Relaxed structures: F-43m AlSb(110) on P-3m1 MgAl2C2(10-11)

4 cells of AlSb(110) on 5 of MgAl2C2(10-11), with [1-11] along [4-51-3]; the film is strained by +4.7% and −3.5% in the plane and −1.1% along its normal. The learned potential PET-MAD placed the film on the substrate, for up to three pairs of terminations. DFT then relaxed up to 6 Å on each side of the interface, with the rest of the substrate held and the rest of the film rigid, and the same atoms of each slab alone.

The interface (114 Al, 70 C, 35 Mg and 44 Sb atoms), relaxed in r2SCAN+rVV10:
263
Lattice="-8.4155 -6.4559 0 8.4155 -6.4559 0 0 0 56" pbc="T T F"
Al -0.003 -10.642 7.485
Al -5.052 -4.186 7.485
Al -1.686 -4.186 7.485
Al 1.68 -4.186 7.485
Al 5.046 -4.186 7.485
C -1.684 -9.737 7.926
C 1.682 -9.737 7.926
C -3.368 -3.281 7.926
C -0.001 -3.281 7.926
C 3.365 -3.281 7.926
Mg -3.364 -7.785 8.062
Mg 0.002 -7.785 8.062
Mg 3.369 -7.785 8.062
Mg -1.681 -1.329 8.062
Mg 1.685 -1.329 8.062
C -0.001 -12.511 8.299
C -5.051 -6.055 8.299
C -1.685 -6.055 8.299
C 1.682 -6.055 8.299
C 5.048 -6.055 8.299
Al -6.735 -5.281 9.009
Al -3.369 -5.281 9.009
Al -0.002 -5.281 9.009
Al 3.364 -5.281 9.009
Al 6.73 -5.281 9.009
Al -1.683 -9.259 9.886
Al 1.683 -9.259 9.886
Al -3.366 -2.803 9.886
Al 0 -2.803 9.886
Al 3.366 -2.803 9.886
C -3.366 -8.408 10.565
C 0 -8.408 10.565
C 3.367 -8.408 10.565
C -1.683 -1.952 10.565
C 1.683 -1.952 10.565
Mg -5.051 -6.582 10.771
Mg -1.684 -6.582 10.771
Mg 1.682 -6.582 10.771
Mg 5.048 -6.582 10.771
Mg -0.001 -0.126 10.771
C -1.683 -11.222 10.942
C 1.683 -11.222 10.942
C -3.366 -4.766 10.942
C 0 -4.766 10.942
C 3.366 -4.766 10.942
Al 0 -10.354 11.565
Al -5.05 -3.898 11.565
Al -1.684 -3.898 11.565
Al 1.683 -3.898 11.565
Al 5.049 -3.898 11.565
Al -3.366 -7.944 12.522
Al 0 -7.944 12.522
Al 3.366 -7.944 12.522
Al -1.683 -1.488 12.522
Al 1.683 -1.488 12.522
C -5.049 -7.09 13.18
C -1.683 -7.09 13.18
C 1.683 -7.09 13.18
C 5.049 -7.091 13.18
C 0 -0.635 13.18
Mg -6.732 -5.266 13.345
Mg -3.366 -5.266 13.345
Mg 0 -5.266 13.345
Mg 3.366 -5.266 13.345
Mg 6.732 -5.266 13.345
C -3.366 -9.896 13.511
C 0 -9.896 13.511
C 3.366 -9.896 13.511
C -1.683 -3.441 13.511
C 1.683 -3.441 13.511
Al -1.683 -9.043 14.168
Al 1.683 -9.043 14.168
Al -3.366 -2.587 14.168
Al 0 -2.587 14.168
Al 3.366 -2.587 14.168
Al -5.049 -6.627 15.123
Al -1.683 -6.627 15.123
Al 1.683 -6.627 15.123
Al 5.049 -6.627 15.123
Al 0 -0.171 15.123
C -6.732 -5.774 15.781
C -3.366 -5.774 15.781
C 0 -5.774 15.781
C 3.366 -5.774 15.781
C 6.732 -5.774 15.781
Mg 0 -10.405 15.946
Mg -5.049 -3.949 15.946
Mg -1.683 -3.949 15.946
Mg 1.683 -3.949 15.946
Mg 5.049 -3.949 15.946
C -5.049 -8.58 16.112
C -1.683 -8.58 16.112
C 1.683 -8.58 16.112
C 5.049 -8.58 16.112
C 0 -2.124 16.112
Al -6.732 -7.727 16.769
Al -3.366 -7.727 16.769
Al 0 -7.727 16.769
Al 3.366 -7.727 16.769
Al 6.732 -7.727 16.769
Al -6.732 -5.311 17.725
Al -3.366 -5.311 17.725
Al 0 -5.311 17.725
Al 3.366 -5.311 17.725
Al 6.732 -5.311 17.725
C 0 -10.914 18.382
C -5.049 -4.458 18.382
C -1.683 -4.458 18.382
C 1.683 -4.458 18.382
C 5.049 -4.458 18.382
Mg -1.683 -9.089 18.547
Mg 1.683 -9.089 18.547
Mg -3.366 -2.633 18.547
Mg 0 -2.633 18.547
Mg 3.366 -2.633 18.547
C -6.732 -7.264 18.713
C -3.366 -7.264 18.713
C 0 -7.264 18.713
C 3.366 -7.264 18.713
C 6.732 -7.264 18.713
Al -0.001 -12.876 19.374
Al -5.048 -6.42 19.374
Al -1.696 -6.406 19.373
Al 1.683 -6.402 19.366
Al 5.062 -6.406 19.373
Al 0.013 -10.454 20.344
Al -5.062 -3.998 20.344
Al -1.698 -3.993 20.338
Al 1.683 -4 20.326
Al 5.064 -3.993 20.338
C -0.008 -3.175 20.936
C 3.374 -3.175 20.936
C -1.645 -9.58 21.03
C -3.404 -3.124 21.03
C 1.683 -9.539 21.089
Mg 0.012 -7.788 21.062
Mg 3.354 -7.788 21.062
Mg -3.338 -7.79 21.188
Mg -1.712 -1.334 21.189
Mg 1.683 -1.342 21.152
C 0.01 -12.392 21.289
C -1.704 -5.958 21.325
C 1.683 -6.006 21.349
C 5.07 -5.959 21.325
C -5.059 -5.936 21.289
Al 1.683 -11.556 21.96
Al -1.645 -11.544 21.98
Al -3.404 -5.088 21.98
Al -0.018 -5.123 21.993
Al 3.385 -5.123 21.993
Al -0.003 -2.708 22.881
Al 3.369 -2.709 22.881
Al -1.681 -9.136 23.037
Al -3.368 -2.68 23.038
Al 1.684 -9.124 23.133
C -3.392 -8.286 23.546
C -1.657 -1.83 23.546
C 1.683 -1.84 23.461
Mg -5.118 -6.672 23.685
Mg 0.069 -0.216 23.686
Mg -1.906 -6.494 23.771
Mg 5.273 -6.494 23.771
Mg 1.683 -6.35 23.844
C 1.683 -11.165 23.86
C -1.686 -11.105 23.922
C -3.363 -4.65 23.922
C 0.017 -4.61 23.924
C 3.35 -4.61 23.924
C -0.033 -8.346 24.03
C 3.399 -8.346 24.03
Al 1.683 -3.648 24.526
Al 0.025 -10.453 24.624
Al -3.399 -10.192 24.582
Al -5.074 -4 24.627
Al -1.65 -3.736 24.582
Al -0.249 -8.125 26.04
Al 3.615 -8.126 26.04
Sb 1.683 -9.724 26.949
Sb -2.504 -9.377 26.948
Sb -2.546 -2.923 26.948
Sb 1.684 -2.893 27.063
Al -4.583 -7.956 27.46
Al -0.467 -1.504 27.464
Sb -0.402 -6.333 28.577
Sb 3.768 -6.333 28.577
Al 1.683 -4.729 29.001
Al -2.385 -4.59 29.005
Al 5.751 -4.59 29.005
Sb -0.447 -12.486 29.168
Al 1.683 -10.944 29.24
Sb -4.603 -6.03 29.169
Al -0.457 -7.714 30.962
Al 3.822 -7.714 30.962
Sb -2.522 -9.43 31.13
Sb -2.528 -2.974 31.129
Sb 1.683 -3.037 31.104
Sb 1.683 -9.28 31.245
Al -4.638 -7.85 31.169
Al -0.413 -1.393 31.169
Al 1.685 -11.023 33.262
Sb -4.63 -6.203 33.263
Sb -0.422 -6.203 33.263
Sb 3.786 -6.203 33.263
Sb 7.994 -6.203 33.263
Al -2.523 -4.567 33.262
Al 1.685 -4.567 33.262
Al 5.893 -4.567 33.262
Sb -2.526 -9.431 35.419
Sb 1.682 -9.431 35.419
Al -4.627 -7.795 35.418
Al -0.419 -7.795 35.418
Al 3.789 -7.795 35.418
Sb -2.526 -2.975 35.419
Sb 1.682 -2.975 35.419
Al -0.419 -1.339 35.418
Al 1.685 -11.023 37.575
Sb -4.63 -6.203 37.575
Sb -0.422 -6.203 37.575
Sb 3.786 -6.203 37.575
Sb 7.994 -6.203 37.575
Al -2.523 -4.567 37.575
Al 1.685 -4.567 37.575
Al 5.893 -4.567 37.575
Sb -2.526 -9.431 39.731
Sb 1.682 -9.431 39.731
Al -4.627 -7.795 39.731
Al -0.419 -7.795 39.731
Al 3.789 -7.795 39.731
Sb -2.526 -2.975 39.731
Sb 1.682 -2.975 39.731
Al -0.419 -1.339 39.731
Al 1.685 -11.023 41.887
Sb -4.63 -6.203 41.887
Sb -0.422 -6.203 41.887
Sb 3.786 -6.203 41.887
Sb 7.994 -6.203 41.887
Al -2.523 -4.567 41.887
Al 1.685 -4.567 41.887
Al 5.893 -4.567 41.887
Al -4.624 -7.809 44.027
Al -0.416 -7.809 44.027
Al 3.792 -7.809 44.027
Al -0.416 -1.353 44.027
Sb -2.52 -9.453 44.057
Sb 1.688 -9.453 44.057
Sb -2.52 -2.997 44.057
Sb 1.688 -2.997 44.057
Sb -4.624 -6.175 46.165
Sb -0.416 -6.175 46.165
Sb 3.791 -6.175 46.165
Sb 7.999 -6.175 46.165
Al 1.69 -10.989 46.283
Al -2.518 -4.533 46.283
Al 1.69 -4.533 46.283
Al 5.898 -4.533 46.283
Al -4.629 -8.273 47.757
Al -0.421 -8.273 47.757
Al 3.787 -8.273 47.757
Al -0.421 -1.817 47.757
Sb -2.525 -9.594 48.571
Sb 1.683 -9.594 48.571
Sb -2.525 -3.138 48.571
Sb 1.683 -3.138 48.571

The strained slab of F-43m AlSb(110) alone (44 Al and 44 Sb atoms), relaxed in r2SCAN+rVV10:
88
Lattice="-8.4155 -6.4559 0 8.4155 -6.4559 0 0 0 35.84" pbc="T T F"
Sb -2.534 -9.632 6.926
Sb 1.673 -9.634 6.926
Sb -2.535 -3.176 6.927
Sb 1.673 -3.177 6.926
Al -4.638 -8.308 7.738
Al -0.429 -8.308 7.739
Al 3.777 -8.309 7.739
Al -0.429 -1.853 7.738
Al 1.682 -11.022 9.216
Al -2.526 -4.565 9.217
Al 1.681 -4.565 9.216
Al 5.89 -4.565 9.216
Sb -4.63 -6.206 9.33
Sb -0.424 -6.205 9.331
Sb 3.784 -6.205 9.331
Sb 7.992 -6.206 9.33
Sb -2.529 -9.478 11.437
Sb 1.679 -9.479 11.437
Sb -2.529 -3.022 11.438
Sb 1.679 -3.022 11.437
Al -4.632 -7.835 11.467
Al -0.424 -7.836 11.468
Al 3.783 -7.836 11.468
Al -0.424 -1.38 11.468
Al 1.677 -11.051 13.605
Sb -4.638 -6.231 13.606
Sb -0.43 -6.231 13.606
Sb 3.778 -6.231 13.606
Sb 7.986 -6.231 13.606
Al -2.531 -4.595 13.605
Al 1.677 -4.595 13.605
Al 5.885 -4.595 13.605
Sb -2.534 -9.458 15.762
Sb 1.674 -9.458 15.762
Al -4.635 -7.823 15.761
Al -0.427 -7.823 15.761
Al 3.781 -7.823 15.761
Sb -2.534 -3.002 15.762
Sb 1.674 -3.003 15.762
Al -0.427 -1.367 15.761
Al 1.677 -11.051 17.918
Sb -4.638 -6.231 17.918
Sb -0.43 -6.231 17.918
Sb 3.778 -6.231 17.918
Sb 7.986 -6.231 17.918
Al -2.531 -4.595 17.918
Al 1.677 -4.595 17.918
Al 5.885 -4.595 17.918
Sb -2.534 -9.458 20.074
Sb 1.674 -9.458 20.074
Al -4.635 -7.823 20.074
Al -0.427 -7.823 20.074
Al 3.781 -7.823 20.074
Sb -2.534 -3.002 20.074
Sb 1.674 -3.003 20.074
Al -0.427 -1.367 20.074
Al 1.677 -11.051 22.23
Sb -4.638 -6.231 22.23
Sb -0.43 -6.231 22.23
Sb 3.778 -6.231 22.23
Sb 7.986 -6.231 22.23
Al -2.531 -4.595 22.23
Al 1.677 -4.595 22.23
Al 5.885 -4.595 22.23
Sb -2.528 -9.481 24.4
Sb 1.68 -9.481 24.4
Al -4.632 -7.837 24.37
Al -0.424 -7.837 24.37
Al 3.784 -7.837 24.37
Sb -2.528 -3.025 24.4
Sb 1.679 -3.025 24.4
Al -0.424 -1.381 24.37
Sb -4.632 -6.203 26.508
Sb -0.424 -6.202 26.508
Sb 3.783 -6.202 26.508
Sb 7.991 -6.202 26.508
Al 1.682 -11.017 26.626
Al -2.526 -4.561 26.626
Al 1.682 -4.561 26.626
Al 5.89 -4.561 26.626
Al -4.637 -8.301 28.1
Al -0.429 -8.301 28.1
Al 3.779 -8.301 28.1
Al -0.429 -1.845 28.1
Sb -2.533 -9.622 28.914
Sb 1.675 -9.622 28.914
Sb -2.533 -3.166 28.914
Sb 1.675 -3.166 28.914
